Relaxed point defects in HfSn5Ba6O18 (P-3m1)

Each is one defect in a periodic cell, named by the atoms that it adds and removes. Nearby atoms may have rearranged, and its site needn't be the most stable one. Unless it was free, the lattice is the bulk crystal's, which may come from another functional.

One O vacancy (Ba18Hf3O53Sn15, charge +2), loosely relaxed in r2SCAN:
89
Lattice="8.779 5.0685 0 0 10.1371 0 0 0 14.3366" pbc="T T T"
Ba 8.754 8.461 1.129
O 1.474 5.928 1.186
O 4.385 5.907 1.212
O 7.309 5.896 1.187
Ba 2.935 8.4 1.174
O 5.872 8.445 1.201
O 4.444 10.95 1.161
O 7.328 10.961 1.205
Ba 5.896 13.532 1.175
O 8.777 13.521 1.209
O 1.412 0.916 1.312
O 2.833 3.386 1.311
Sn 3.047 11.757 2.281
Sn 0.011 6.741 2.369
Sn 5.872 6.757 2.368
O 0.099 4.959 3.539
O 7.455 7.578 3.537
O 4.261 2.565 3.627
Ba 2.972 5.147 3.593
O 5.856 5.063 3.583
O 1.468 7.607 3.58
O 4.413 7.654 3.583
Ba 5.85 10.138 3.589
O 2.839 10.237 3.632
O 7.285 12.623 3.586
Ba 8.733 15.127 3.592
Sn 5.833 3.379 4.796
Sn 2.916 8.464 4.796
Sn 8.655 8.519 4.889
O 0.1 1.676 5.845
O 1.522 4.139 5.853
O 4.402 4.246 5.985
O 2.924 6.747 5.961
Ba 5.802 6.739 6.007
O 1.451 9.27 5.986
O 4.382 9.302 5.968
O 7.253 9.33 6.006
Ba 2.953 11.811 6.049
O 5.834 11.826 5.966
Ba 8.771 11.879 6.008
O 7.324 14.363 5.964
Sn 0.002 0.006 7.164
Sn 2.922 5.063 7.164
Sn 5.814 10.159 7.205
O 1.423 5.893 8.308
O 7.314 5.959 8.307
O 1.444 0.863 8.355
O 2.906 3.388 8.358
Ba 5.853 3.395 8.382
O 4.378 5.923 8.362
Ba 2.913 8.439 8.381
O 5.835 8.46 8.366
Ba 8.77 8.453 8.425
O 4.357 10.999 8.362
O 7.296 10.995 8.365
O 8.768 13.523 8.366
Sn 2.914 1.696 9.563
Sn 5.847 6.765 9.555
Sn 8.771 11.828 9.556
O 1.466 2.532 10.748
O 0.007 5.065 10.742
Ba 2.932 5.072 10.735
O 7.322 7.596 10.744
Ba -0.001 10.13 10.735
Ba 5.853 10.137 10.734
O 4.379 2.535 10.762
O 5.858 5.07 10.751
O 1.465 7.594 10.754
O 4.391 7.597 10.756
O 2.916 10.144 10.759
O 7.322 12.672 10.756
Sn 0.015 3.37 11.942
Sn 2.935 8.443 11.953
Sn 5.86 13.51 11.953
O 0.026 1.681 13.143
O 1.482 4.207 13.141
O 2.94 6.742 13.148
Ba 5.856 6.742 13.111
Ba 0.016 6.763 13.11
O 4.412 9.279 13.133
O 7.348 9.274 13.139
Ba 2.938 11.819 13.073
O 5.879 11.815 13.136
O 7.335 14.359 13.147
O 4.4 4.186 13.186
O 1.5 9.301 13.186
Hf 0.001 0 14.332
Hf 2.927 5.067 14.332
Hf 5.893 10.113 14.293

One O vacancy (Ba18Hf3O53Sn15, charge +1, atomic moments summing to 0.7 μB), relaxed in r2SCAN:
89
Lattice="8.779 5.0685 0 0 10.1371 0 0 0 14.3366" pbc="T T T"
Ba 8.744 8.467 1.146
Ba 5.865 3.39 1.198
O 1.462 5.94 1.174
O 4.377 5.915 1.201
O 7.292 5.901 1.174
Ba 2.923 8.431 1.198
O 5.852 8.449 1.193
O 4.401 10.975 1.194
O 7.315 10.979 1.194
O 8.769 13.525 1.199
O 1.414 0.891 1.266
O 2.858 3.397 1.263
Sn 2.976 11.798 2.344
Sn -0.001 6.76 2.372
Sn 5.851 6.757 2.371
O 0.053 5.032 3.542
O 7.375 7.576 3.539
O 4.295 2.575 3.634
Ba 2.96 5.138 3.6
O 5.846 5.067 3.585
O 1.461 7.612 3.583
O 4.391 7.639 3.574
Ba 5.861 10.132 3.598
O 2.85 10.2 3.636
O 7.284 12.652 3.573
Ba 8.736 15.141 3.6
Sn 5.847 3.378 4.794
Sn 2.924 8.452 4.794
Sn 8.752 8.463 4.808
O 0.064 1.65 5.913
O 1.529 4.184 5.915
O 4.419 4.234 6
O 2.944 6.748 5.965
Ba 5.845 6.748 5.981
Ba 0.004 6.769 5.981
O 1.469 9.262 5.999
O 4.405 9.291 5.963
O 7.319 9.291 5.973
Ba 2.958 11.808 6.04
O 5.857 11.811 5.961
O 7.334 14.345 5.966
Sn 2.938 5.067 7.174
Sn 0.007 10.126 7.174
Sn 5.852 10.137 7.176
O 1.447 5.905 8.334
O 7.314 5.931 8.333
O 1.457 0.849 8.367
Ba 0.005 3.375 8.384
O 2.922 3.382 8.369
O 4.386 5.922 8.369
Ba 2.929 8.442 8.375
O 5.856 8.45 8.359
O 4.383 10.984 8.357
O 7.314 10.981 8.357
Ba 5.858 13.516 8.375
O 8.773 13.516 8.371
Sn 2.927 1.689 9.56
Sn -0.001 6.754 9.554
Sn 5.855 6.76 9.554
O 0.005 5.065 10.743
Ba 2.931 5.07 10.736
O 7.321 7.597 10.745
Ba 0.001 10.132 10.736
Ba 5.855 10.135 10.733
O 1.47 2.531 10.753
O 5.855 5.069 10.752
O 1.464 7.597 10.754
O 4.399 7.604 10.753
O 2.924 10.142 10.758
O 4.384 12.667 10.76
O 7.319 12.663 10.753
Sn 0.006 3.375 11.942
Sn 2.93 8.448 11.949
Sn 5.854 13.512 11.949
O 0.01 1.688 13.141
O 1.468 4.218 13.139
Ba 0.002 6.762 13.112
O 2.936 6.754 13.141
Ba 5.85 6.753 13.112
O 4.393 9.29 13.141
O 7.326 9.286 13.14
Ba 2.928 11.826 13.098
O 5.859 11.825 13.142
O 7.323 14.357 13.139
O 4.392 4.204 13.167
O 1.482 9.299 13.167
Hf 2.919 5.076 14.33
Hf 8.769 5.071 14.33
Hf 5.864 10.13 14.315

One Ba vacancy (Ba17Hf3O54Sn15, charge -2), loosely relaxed in r2SCAN:
89
Lattice="8.779 5.0685 0 0 10.1371 0 0 0 14.3366" pbc="T T T"
Hf 0.002 0.052 0.021
Hf 2.883 5.041 0.024
Hf 5.896 10.111 0.024
O 3.01 3.38 1.195
Ba 5.851 3.378 1.201
O 7.28 5.84 1.194
O 4.392 5.914 1.186
O 1.507 5.98 1.194
O 0.002 8.448 1.186
Ba 2.927 8.446 1.2
O 5.77 8.449 1.194
O 1.502 10.908 1.194
O 4.388 10.979 1.189
O 7.271 11.053 1.194
Sn 2.898 1.704 2.361
Sn 0.001 6.725 2.358
Sn 5.882 6.773 2.359
Ba 0 0.017 3.558
Ba 2.914 5.058 3.556
O 5.833 5.066 3.58
O 1.456 7.618 3.58
O 4.381 7.586 3.582
O 2.944 10.134 3.582
Ba 5.868 10.128 3.557
O 4.402 12.651 3.582
O 7.328 12.689 3.584
O 1.526 2.501 3.676
O -0.001 5.139 3.674
O 7.256 7.567 3.674
Sn 0 3.379 4.72
Sn 2.927 8.445 4.761
Sn 5.853 13.515 4.76
O 0.003 1.696 5.979
Ba 2.925 1.691 5.953
O 1.456 4.22 5.981
O 4.39 4.216 5.972
O 7.311 4.226 5.973
Ba 0 6.754 5.952
O 2.925 6.759 5.973
Ba 5.856 6.757 5.951
O 1.468 9.291 5.973
O 4.39 9.288 5.97
O 7.324 9.285 5.982
O 5.859 11.827 5.972
Sn 0 0.004 7.155
Sn 2.923 5.064 7.157
Sn 5.857 10.134 7.157
Ba 0 3.379 8.352
O 2.931 3.379 8.36
O 1.469 5.919 8.359
O 4.388 5.909 8.36
O 7.315 5.909 8.359
Ba 2.928 8.447 8.359
O 5.844 8.446 8.357
O 1.466 10.973 8.359
O 4.393 10.979 8.36
O 7.313 10.984 8.359
Ba 5.853 13.514 8.359
O 8.777 13.519 8.36
Sn 2.925 1.689 9.557
Sn 0 6.755 9.558
Sn 5.855 6.758 9.558
O 1.46 2.533 10.736
O 4.388 2.537 10.747
O 0.003 5.064 10.736
O 5.858 5.066 10.745
O 1.465 7.602 10.745
O 4.39 7.603 10.745
O 7.319 7.606 10.736
O 2.925 10.135 10.747
O 7.313 12.668 10.746
Ba 2.924 5.067 10.759
Ba 8.778 5.07 10.76
Ba 5.858 10.134 10.756
Sn 0 3.379 11.996
Sn 5.853 3.378 11.968
Sn 2.926 8.446 11.967
O -0.001 1.634 13.057
O 1.513 4.249 13.058
O 4.39 4.236 13.132
O 2.939 6.752 13.134
O 1.453 9.285 13.131
O 4.389 9.303 13.132
O 7.268 9.321 13.059
O 5.839 11.82 13.132
O 7.327 14.35 13.135
Ba 2.919 1.692 13.168
Ba 0 6.747 13.166
Ba 5.862 6.761 13.165

One Hf vacancy (Ba18Hf2O54Sn15, charge -4), loosely relaxed in r2SCAN:
89
Lattice="8.779 5.0685 0 0 10.1371 0 0 0 14.3366" pbc="T T T"
Hf 5.855 10.138 -0.001
Ba 0.002 3.143 1.095
Ba 2.715 8.566 1.102
Ba 6.062 13.632 1.095
O 2.979 3.419 1.226
O 1.476 5.853 1.228
O 4.336 5.936 1.222
O 5.803 8.484 1.222
O 7.311 10.916 1.225
O 4.449 11.006 1.226
O 1.583 0.915 1.298
O 7.2 5.981 1.302
O 8.776 13.382 1.302
Sn 2.991 1.727 2.403
Sn 0.001 6.685 2.402
Sn 5.79 6.795 2.403
Ba 0.004 10.137 3.294
O 1.493 2.57 3.644
Ba 2.928 5.07 3.556
O 5.809 5.073 3.64
O 1.48 7.561 3.643
O 7.288 7.641 3.641
O 2.973 10.143 3.641
Ba 5.852 10.137 3.553
O 7.299 12.624 3.645
O 4.385 2.531 3.652
O 0.004 5.074 3.65
O 4.395 7.599 3.651
Sn 0.001 3.366 4.785
Sn 5.865 3.386 4.786
Sn 2.915 8.455 4.785
Ba 2.916 1.684 5.96
O 1.456 4.23 5.994
O 4.39 4.216 5.993
O 7.307 4.218 6.003
Ba 0.001 6.772 5.963
O 2.935 6.763 5.993
Ba 5.863 6.752 5.96
O 8.778 6.77 6.004
O 1.475 9.288 6.005
O 4.392 9.284 5.992
O 7.324 9.3 5.992
O 5.843 11.831 5.994
Sn 0.001 0.001 7.166
Sn 2.927 5.069 7.166
Sn 5.853 10.138 7.167
O 1.473 0.851 8.33
O 2.937 3.376 8.34
O 1.457 5.908 8.341
O 4.389 5.923 8.34
O 7.306 5.918 8.329
O 0.001 8.438 8.331
O 5.846 8.444 8.339
O 4.391 10.991 8.341
O 7.324 10.976 8.34
Ba 0 3.367 8.373
Ba 5.864 3.385 8.371
Ba 2.916 8.454 8.373
Sn 2.914 1.683 9.548
Sn 0 6.772 9.547
Sn 5.865 6.752 9.548
O 4.394 2.536 10.683
O 1.481 2.581 10.688
O 5.807 5.062 10.691
O 1.489 7.566 10.694
O 4.384 7.607 10.681
O 7.298 7.646 10.692
O 2.971 10.132 10.692
O 8.778 10.133 10.683
O 7.287 12.635 10.69
Ba 2.928 5.069 10.782
Ba 5.852 10.136 10.778
Ba 0.001 0.008 11.038
Sn 5.787 3.343 11.931
Sn 0.001 3.453 11.931
Sn 2.991 8.411 11.931
O 0.002 1.827 13.034
O 1.58 9.225 13.031
O 7.199 14.291 13.031
O 4.332 4.201 13.109
O 1.469 4.29 13.109
O 2.976 6.723 13.111
O 4.444 9.272 13.112
O 7.305 9.354 13.106
O 5.802 11.789 13.109
Ba 2.717 1.577 13.234
Ba 6.063 6.638 13.232
Ba 0 6.996 13.245
Hf 2.926 5.069 14.335

One Hf vacancy (Ba18Hf2O54Sn15, charge -3, atomic moments summing to 0.9 μB), loosely relaxed in r2SCAN:
89
Lattice="8.779 5.0685 0 0 10.1371 0 0 0 14.3366" pbc="T T T"
Hf 5.856 10.142 -0.001
Ba 0.006 3.151 1.106
Ba 2.746 8.553 1.118
Ba 6.054 13.628 1.102
O 2.968 3.401 1.219
O 1.48 5.859 1.227
O 4.349 5.926 1.216
O 5.817 8.48 1.217
O 7.319 10.938 1.216
O 4.446 11 1.227
O 1.577 0.919 1.287
O 7.203 5.979 1.294
O 8.771 13.384 1.289
Sn 0.01 6.685 2.416
Sn 5.789 6.797 2.415
Sn 2.994 11.856 2.416
Ba 0.004 10.137 3.351
O 4.391 2.535 3.645
O 1.49 2.563 3.636
O 0.003 5.067 3.644
Ba 2.927 5.065 3.575
O 5.82 5.071 3.628
O 1.482 7.573 3.631
O 4.389 7.602 3.644
O 7.297 7.633 3.629
O 2.965 10.137 3.631
Ba 5.856 10.139 3.575
O 7.304 12.632 3.635
Sn 0.003 3.365 4.789
Sn 2.915 8.455 4.791
Sn 5.868 13.523 4.789
O 1.459 4.227 5.991
O 4.391 4.221 5.988
Ba 0.002 6.767 5.971
O 2.931 6.761 5.989
Ba 5.86 6.754 5.971
O 8.778 6.765 5.997
O 1.471 9.291 5.999
O 4.392 9.286 5.989
O 7.322 9.297 5.987
Ba 2.921 11.822 5.97
O 5.847 11.83 5.991
O 7.312 14.358 5.996
Sn 0.001 0.001 7.166
Sn 2.927 5.07 7.166
Sn 5.853 10.138 7.166
O 1.468 0.849 8.337
O 2.934 3.377 8.343
O 1.459 5.911 8.346
O 4.388 5.921 8.344
O 7.309 5.917 8.335
O 0.002 8.442 8.337
O 5.849 8.446 8.344
O 4.389 10.986 8.346
O 7.321 10.979 8.342
Ba -0.001 3.372 8.364
Ba 5.859 3.385 8.363
Ba 2.919 8.453 8.361
Sn 2.912 1.684 9.544
Sn 5.865 6.752 9.542
Sn 8.777 11.842 9.543
O 4.389 2.534 10.689
O 1.476 2.573 10.698
O 5.815 5.069 10.702
O 1.482 7.574 10.706
O 4.39 7.604 10.689
O 7.297 7.634 10.703
O 2.96 10.135 10.704
O 8.777 10.14 10.689
O 7.29 12.643 10.698
Ba 2.924 5.066 10.759
Ba 5.852 10.142 10.758
Ba 8.778 5.071 10.983
Sn 5.786 3.351 11.918
Sn 2.991 8.41 11.919
Sn 8.77 8.521 11.918
O 0.008 1.823 13.046
O 1.577 9.227 13.04
O 7.204 14.289 13.046
O 4.334 4.207 13.107
O 1.461 4.268 13.118
O 2.962 6.726 13.116
O 4.431 9.281 13.118
O 7.3 9.348 13.106
O 5.812 11.806 13.116
Ba 2.725 1.578 13.229
Ba 6.033 6.652 13.215
Ba 8.774 12.056 13.23
Hf 2.924 5.065 14.335

One Sn vacancy (Ba18Hf3O54Sn14, charge -4), loosely relaxed in r2SCAN:
89
Lattice="8.779 5.0685 0 0 10.1371 0 0 0 14.3366" pbc="T T T"
O 1.472 0.849 1.164
O 2.937 3.374 1.171
Ba 5.863 3.386 1.217
O 1.453 5.904 1.173
O 4.386 5.925 1.175
O 7.306 5.917 1.164
O 5.84 8.443 1.174
Ba 8.777 8.434 1.216
Ba 2.914 8.453 1.214
O 4.391 10.992 1.173
O 7.325 10.973 1.173
O 8.778 13.504 1.162
Sn 2.916 1.683 2.375
Sn 0 6.77 2.376
Sn 5.863 6.751 2.375
O 4.398 2.54 3.517
O 1.477 2.583 3.515
O 0 5.059 3.52
O 5.808 5.058 3.519
O 1.498 7.568 3.513
O 4.382 7.608 3.524
O 7.303 7.647 3.517
O 2.975 10.125 3.515
O 7.28 12.635 3.515
Ba 2.924 5.069 3.636
Ba 5.852 10.138 3.637
Ba 0 10.135 3.891
Sn 5.792 3.343 4.758
Sn 0 3.449 4.758
Sn 2.984 8.413 4.76
O 0.001 1.83 5.864
O 4.333 4.208 5.941
O 1.473 4.278 5.95
O 2.961 6.72 5.946
O 1.581 9.225 5.862
O 4.438 9.279 5.949
O 7.3 9.348 5.941
O 5.81 11.789 5.948
O 7.193 14.288 5.866
Ba 6.045 6.648 6.079
Ba 0.004 6.983 6.068
Ba 2.735 11.713 6.071
Sn 2.927 5.07 7.166
Sn 5.851 10.135 7.165
Ba 6.041 3.493 8.26
Ba 8.774 8.225 8.259
Ba 2.736 8.554 8.25
O 2.968 3.417 8.385
O 1.476 5.856 8.39
O 4.338 5.927 8.384
O 5.816 8.485 8.386
O 7.305 10.927 8.382
O 4.446 10.998 8.391
O 1.586 0.915 8.468
O 7.197 5.981 8.471
O 8.777 13.374 8.468
Sn 2.988 1.726 9.574
Sn 5.792 6.792 9.572
Sn 8.778 11.755 9.574
Ba 8.775 5.069 10.445
Ba 2.927 5.068 10.695
Ba 5.853 10.139 10.697
O 4.379 2.53 10.816
O 1.497 2.569 10.816
O 0 5.076 10.812
O 5.804 5.08 10.816
O 1.476 7.559 10.813
O 4.397 7.598 10.81
O 7.281 7.637 10.816
O 2.97 10.146 10.813
O 7.301 12.622 10.816
Sn 5.863 3.385 11.957
Sn 8.778 8.434 11.957
Sn 2.915 8.453 11.957
Ba 0 6.77 13.114
Ba 5.864 6.751 13.118
Ba 2.916 11.819 13.115
O 0.001 1.701 13.17
O 1.454 4.231 13.158
O 4.387 4.213 13.159
O 2.937 6.761 13.158
O 1.472 9.287 13.169
O 4.391 9.28 13.157
O 7.324 9.3 13.158
O 5.841 11.831 13.161
O 7.306 14.354 13.169
Hf 2.926 5.068 14.334
Hf 8.778 5.068 14.334
Hf 5.852 10.137 14.334

One Sn vacancy (Ba18Hf3O54Sn14, charge -3, atomic moments summing to 0.9 μB), relaxed in r2SCAN:
89
Lattice="8.779 5.0685 0 0 10.1371 0 0 0 14.3366" pbc="T T T"
O 1.469 0.849 1.171
Ba 0 3.369 1.211
O 2.935 3.374 1.175
Ba 5.86 3.383 1.211
O 1.455 5.908 1.177
O 4.386 5.923 1.178
O 7.307 5.917 1.168
O 5.842 8.444 1.177
Ba 2.915 8.453 1.212
O 4.389 10.989 1.177
O 7.323 10.975 1.176
O 8.777 13.507 1.169
Sn 2.914 1.684 2.376
Sn 5.862 6.752 2.373
Sn 8.777 11.839 2.375
O 4.394 2.538 3.527
O 1.472 2.576 3.526
O 5.815 5.063 3.53
O 1.489 7.575 3.529
O 4.387 7.604 3.536
O 7.302 7.638 3.529
O 2.964 10.128 3.529
O 8.778 10.132 3.53
O 7.284 12.643 3.526
Ba 2.919 5.066 3.619
Ba 5.85 10.144 3.619
Ba 0.001 10.136 3.838
Sn 5.792 3.353 4.749
Sn 2.983 8.413 4.752
Sn 8.77 8.512 4.75
O 0.005 1.824 5.879
O 4.335 4.212 5.942
O 1.575 9.227 5.872
O 7.296 9.344 5.941
O 7.2 14.286 5.883
O 1.463 4.261 5.957
O 2.949 6.725 5.954
O 4.425 9.289 5.956
O 5.816 11.807 5.956
Ba 2.736 1.582 6.067
Ba 6.023 6.659 6.063
Ba 8.776 12.041 6.066
Sn 2.924 5.063 7.166
Sn 5.854 10.142 7.166
Ba 0.002 3.163 8.266
Ba 2.754 8.547 8.271
Ba 6.042 13.623 8.267
O 2.963 3.4 8.377
O 1.481 5.859 8.39
O 4.352 5.917 8.376
O 5.828 8.479 8.378
O 7.315 10.941 8.375
O 4.444 10.995 8.39
O 1.579 0.918 8.451
O 7.202 5.978 8.46
O 8.774 13.381 8.454
Sn 0.007 6.693 9.581
Sn 5.795 6.791 9.579
Sn 2.986 11.853 9.582
Ba 8.777 5.068 10.491
Ba 2.928 5.062 10.713
Ba 5.859 10.14 10.713
O 4.383 2.531 10.805
O 1.494 2.563 10.806
O 0 5.073 10.802
O 5.814 5.077 10.803
O 1.477 7.567 10.804
O 4.392 7.6 10.797
O 7.289 7.63 10.802
O 2.964 10.142 10.803
O 7.305 12.628 10.806
Sn 0.001 3.366 11.956
Sn 2.917 8.453 11.959
Sn 5.864 13.521 11.956
Ba 2.918 1.685 13.12
Ba 5.863 6.752 13.119
Ba 8.778 11.835 13.119
O 0.001 1.698 13.163
O 1.455 4.23 13.156
O 4.39 4.216 13.155
O 7.309 4.219 13.161
O 2.936 6.761 13.155
O 1.471 9.288 13.164
O 4.391 9.282 13.155
O 7.322 9.297 13.154
O 5.843 11.831 13.157
Hf -0.001 0 14.334
Hf 2.925 5.067 14.334
Hf 5.853 10.138 14.334

One interstitial O atom (Ba18Hf3O55Sn15, charge -2), loosely relaxed in r2SCAN:
91
Lattice="8.779 5.0685 0 0 10.1371 0 0 0 14.3366" pbc="T T T"
Hf 0.052 0.043 0.022
Hf 2.943 5.058 0.004
Hf 5.671 10.265 0.177
O 3.649 10.511 0.517
O 3.012 3.342 1.141
O 7.544 10.886 1.067
Ba 0.011 3.386 1.219
Ba 5.942 3.545 1.182
O 4.405 5.918 1.206
O 7.3 5.985 1.163
Ba 2.868 8.306 1.242
O 0.012 8.458 1.2
O 1.302 0.923 1.322
O 1.524 5.859 1.265
O 5.788 8.498 1.265
O 5.232 11.432 1.856
Sn 3.162 11.709 2.21
Sn 5.862 6.787 2.4
Sn 8.765 11.809 2.384
Ba 0.064 0.042 3.583
O 1.473 2.532 3.592
Ba 2.925 5.009 3.593
O 5.924 5.09 3.596
O 4.396 7.536 3.649
O 1.456 7.622 3.599
O 7.319 7.624 3.617
O 3.01 10.111 3.567
O 7.359 12.687 3.63
O 0.021 5.089 3.652
O 4.229 2.686 3.781
Ba 5.943 10.065 3.753
Sn 0.053 3.365 4.788
Sn 2.946 8.44 4.785
Sn 5.862 13.518 4.775
Ba 2.945 11.831 5.92
O 0.003 1.678 5.985
O 1.512 4.206 6.004
Ba 5.88 6.744 5.986
Ba 0.017 6.768 5.97
O 2.903 6.767 5.994
O 1.496 9.316 5.975
O 4.42 9.261 6.012
O 5.874 11.818 5.999
O 7.341 14.336 6.002
O 4.478 4.288 6.05
O 7.388 9.279 6.056
Sn 2.953 5.082 7.18
Sn 0.017 10.14 7.173
Sn 5.878 10.143 7.205
O 1.468 0.859 8.359
Ba 0.017 3.39 8.376
O 2.956 3.398 8.372
Ba 5.866 3.386 8.366
O 1.479 5.922 8.376
O 4.402 5.941 8.362
O 7.329 5.926 8.363
O 0.025 8.467 8.382
Ba 2.943 8.46 8.38
O 5.875 8.469 8.396
O 4.401 10.991 8.368
O 7.336 11.018 8.372
Sn 2.931 1.707 9.54
Sn 0.016 6.777 9.574
Sn 5.86 6.765 9.564
O 1.426 2.564 10.699
O 4.395 2.557 10.742
O 0.015 5.087 10.744
Ba 2.932 5.098 10.749
O 5.883 5.065 10.727
O 4.337 7.55 10.696
O 2.915 10.154 10.729
Ba 0.008 0.01 10.763
O 1.472 7.626 10.758
O 7.306 7.61 10.756
Ba 5.865 10.148 10.821
O 7.323 12.668 10.775
Sn 5.863 3.406 11.971
Sn 2.949 8.464 11.978
Sn 8.752 8.484 11.972
O 4.576 9.175 12.949
Ba 2.877 1.773 12.997
O 0.02 1.698 13.116
O 1.484 4.238 13.129
O 7.335 4.249 13.139
O 4.398 4.3 13.094
O 1.455 9.314 13.123
O 7.318 9.319 13.142
O 2.897 6.764 13.162
Ba 5.879 6.845 13.157
Ba 8.738 11.805 13.165
O 5.803 11.882 13.191

One interstitial O atom (Ba18Hf3O55Sn15, charge -1, atomic moments summing to 0.9 μB), loosely relaxed in r2SCAN:
91
Lattice="8.779 5.0685 0 0 10.1371 0 0 0 14.3366" pbc="T T T"
Hf 0.049 0.037 0.018
Hf 2.943 5.062 0.004
Hf 5.763 10.21 0.096
O 3.754 10.565 0.591
O 7.515 10.904 1.088
O 3.001 3.339 1.153
Ba 0.005 3.39 1.215
Ba 5.937 3.542 1.173
O 4.408 5.914 1.208
O 7.31 5.97 1.173
O 0.015 8.457 1.203
O 1.336 0.91 1.31
O 1.523 5.87 1.261
Ba 2.876 8.305 1.251
O 5.811 8.487 1.25
O 5.119 11.371 1.758
Sn 3.029 11.787 2.328
Sn 5.866 6.782 2.4
Sn 8.775 11.811 2.388
Ba 0.036 0.024 3.594
O 1.475 2.525 3.583
Ba 2.936 5.041 3.609
O 0.025 5.08 3.64
O 5.915 5.082 3.592
O 4.389 7.55 3.634
O 1.447 7.631 3.605
O 7.323 7.624 3.614
O 3.011 10.116 3.56
O 7.301 12.652 3.582
Ba 5.933 10.06 3.74
O 4.246 2.667 3.752
Sn 0.047 3.368 4.794
Sn 5.859 3.383 4.783
Sn 2.943 8.447 4.792
O 0.006 1.682 5.979
O 1.512 4.205 5.994
O 4.468 4.284 6.038
Ba 5.875 6.746 5.99
Ba 0.017 6.767 5.981
O 2.903 6.767 5.991
O 1.499 9.325 5.974
O 4.425 9.267 6
O 7.378 9.287 6.041
Ba 2.948 11.834 5.957
O 5.869 11.819 5.99
O 7.354 14.332 5.983
Sn 2.951 5.082 7.181
Sn 0.019 10.141 7.173
Sn 5.877 10.143 7.203
O 1.467 0.861 8.363
Ba 0.015 3.39 8.377
O 2.954 3.396 8.369
Ba 5.867 3.387 8.369
O 1.478 5.919 8.379
O 4.402 5.938 8.364
O 7.329 5.923 8.362
O 0.029 8.465 8.378
Ba 2.944 8.459 8.38
O 5.876 8.467 8.391
O 4.4 10.99 8.368
O 7.334 11.015 8.372
Sn 2.933 1.707 9.543
Sn 0.015 6.777 9.573
Sn 5.861 6.766 9.563
O 1.437 2.564 10.712
O 4.392 2.558 10.749
Ba 2.936 5.097 10.746
O 5.883 5.071 10.737
O 4.347 7.557 10.707
O 2.919 10.156 10.738
Ba 0.01 0.013 10.757
O 0.01 5.09 10.755
O 1.463 7.63 10.77
O 7.306 7.614 10.763
Ba 5.86 10.147 10.791
O 7.324 12.671 10.769
Sn 5.869 3.403 11.964
Sn 2.952 8.46 11.969
Sn 8.757 8.482 11.967
Ba 2.883 1.781 12.999
O 4.555 9.192 12.977
O 0.02 1.705 13.127
O 1.48 4.237 13.136
O 7.347 4.242 13.139
O 4.404 4.282 13.11
Ba 5.872 6.817 13.145
O 2.905 6.764 13.163
O 1.502 9.333 13.158
O 7.316 9.321 13.153
Ba 8.759 11.823 13.158
O 5.821 11.872 13.179

One interstitial Ba atom (Ba19Hf3O54Sn15, charge +2), loosely relaxed in r2SCAN:
91
Lattice="8.779 5.0685 0 0 10.1371 0 0 0 14.3366" pbc="T T T"
Ba 8.77 8.426 1.132
O 4.362 10.981 1.122
O 1.4 0.878 1.192
O 2.836 3.384 1.196
O 1.466 5.92 1.193
O 4.384 5.866 1.192
O 7.292 5.88 1.192
O 0.01 8.441 1.194
Ba 2.926 8.395 1.16
O 5.841 8.431 1.192
O 7.31 10.956 1.187
Ba 5.875 13.505 1.159
Sn 2.898 1.682 2.263
Sn 5.837 6.713 2.361
Sn 0.011 6.756 2.358
O 2.946 9.949 3.339
O 4.535 12.723 3.34
Ba 6.06 9.995 3.379
O 0.011 4.998 3.5
O 7.355 7.599 3.504
Ba 2.92 5.017 3.585
O 5.876 5.094 3.631
O 1.424 7.543 3.634
O 4.381 7.521 3.577
Ba 0.018 10.131 3.582
O 7.353 12.669 3.574
O 1.593 2.428 3.805
Sn 5.92 3.419 4.744
Sn 2.904 8.335 4.743
Sn 8.723 8.457 4.746
Ba 3.84 11.279 5.165
O 4.257 4.019 5.977
O 1.315 4.425 6.007
Ba 5.83 6.743 5.979
O 2.896 6.751 5.989
O 8.503 6.757 6.015
O 4.506 9.065 5.956
O 7.298 9.288 5.971
O 1.563 9.493 5.975
O 6.083 11.811 5.965
Ba 8.76 11.815 5.978
O 7.301 14.35 5.978
Ba 1.979 2.212 6.795
Sn 2.911 5.155 7.219
Sn 5.877 10.1 7.215
Sn 8.676 15.138 7.219
O 4.221 11.046 8.167
O 4.392 5.954 8.319
O 8.74 13.452 8.313
Ba 5.792 3.356 8.388
O 1.433 5.947 8.401
O 7.239 5.867 8.399
Ba 2.895 8.473 8.387
O 5.826 8.479 8.448
O 7.246 10.959 8.455
O 1.28 0.771 8.622
O 2.892 3.536 8.619
Ba 8.544 8.563 8.602
Sn 5.804 6.731 9.592
Sn 8.757 11.847 9.593
Sn 2.917 11.807 9.693
O 7.3 12.691 10.75
O 1.455 2.526 10.829
Ba 2.887 5.095 10.795
O 5.786 5.054 10.771
Ba 8.716 5.051 10.799
O 1.429 7.626 10.767
O 4.351 7.582 10.751
O 7.279 7.597 10.775
O 2.971 10.112 10.772
Ba 5.821 10.129 10.812
O 8.734 10.138 10.781
O 4.419 12.601 10.768
Sn 5.836 3.37 11.963
Sn 2.904 8.429 11.964
Sn 8.759 8.434 11.995
Ba 2.903 1.677 13.137
O 4.357 4.179 13.147
O 2.913 6.741 13.141
Ba 5.829 6.738 13.131
O 1.458 9.295 13.149
O 4.382 9.262 13.133
O 7.293 9.272 13.145
O 5.863 11.808 13.128
Ba 8.763 11.819 13.13
O 7.296 14.348 13.144
O 1.431 4.23 13.155
O 8.744 6.743 13.152
Hf 2.911 5.061 14.33
Hf 5.83 10.126 14.295
Hf 8.754 15.186 14.331
